Relaxed structures: Fm-3m NiO(100) on Fd-3m C(100)

2 cells of NiO(100) on 5 of C(100), with [011] along [01-3]; the film is strained by −4.0% and −4.2% in the plane and +2.4% along its normal. The learned potential PET-MAD placed the film on the substrate, for up to three pairs of terminations. DFT then relaxed up to 6 Å on each side of the interface, with the rest of the substrate held and the rest of the film rigid, and the same atoms of each slab alone.

The strained slab of Fm-3m NiO(100) alone (36 Ni and 36 O atoms), relaxed in r2SCAN+rVV10:
72
Lattice="2.5165 5.0329 0 -5.0329 2.5165 0 0 0 30.24" pbc="T T F"
O -1.521 1.335 6.594
Ni 0.369 1.963 6.605
O -4.037 2.593 6.594
Ni -2.147 3.221 6.605
O -0.262 3.851 6.593
Ni 1.628 4.479 6.605
O -2.779 5.109 6.594
Ni -0.889 5.737 6.605
Ni -1.532 1.34 8.697
O 0.355 1.97 8.712
Ni -4.048 2.599 8.697
O -2.162 3.228 8.712
Ni -0.274 3.857 8.697
O 1.613 4.486 8.712
Ni -2.79 5.115 8.697
O -0.903 5.744 8.712
Ni 0.355 1.969 10.848
Ni -2.161 3.228 10.848
Ni 1.614 4.486 10.848
Ni -0.903 5.744 10.848
O -1.532 1.34 10.854
O -4.048 2.598 10.854
O -0.274 3.857 10.854
O -2.79 5.115 10.854
Ni -1.531 1.34 12.994
O 0.356 1.969 12.994
Ni -4.048 2.598 12.994
O -2.16 3.227 12.994
Ni -0.273 3.856 12.994
O 1.614 4.486 12.994
Ni -2.79 5.115 12.994
O -0.902 5.744 12.994
O -1.536 1.342 15.119
Ni 0.352 1.971 15.119
O -4.052 2.6 15.119
Ni -2.165 3.229 15.119
O -0.278 3.859 15.119
Ni 1.61 4.488 15.119
O -2.794 5.117 15.119
Ni -0.907 5.746 15.119
Ni -1.54 1.344 17.243
O 0.347 1.973 17.243
Ni -4.057 2.602 17.243
O -2.169 3.232 17.243
Ni -0.282 3.861 17.243
O 1.605 4.49 17.243
Ni -2.798 5.119 17.243
O -0.911 5.748 17.243
O -1.541 1.345 19.383
Ni 0.348 1.974 19.405
O -4.056 2.602 19.384
Ni -2.169 3.232 19.404
O -0.283 3.862 19.383
Ni 1.606 4.49 19.405
O -2.798 5.119 19.384
Ni -0.911 5.748 19.404
O 0.348 1.973 21.537
O -2.168 3.232 21.537
O 1.606 4.49 21.537
O -0.91 5.748 21.537
Ni -1.539 1.343 21.556
Ni -4.055 2.602 21.558
Ni -0.281 3.86 21.556
Ni -2.797 5.119 21.558
O -1.541 1.345 23.716
Ni 0.346 1.973 23.712
O -4.059 2.603 23.718
Ni -2.171 3.231 23.712
O -0.283 3.861 23.716
Ni 1.604 4.49 23.712
O -2.8 5.119 23.718
Ni -0.913 5.748 23.712
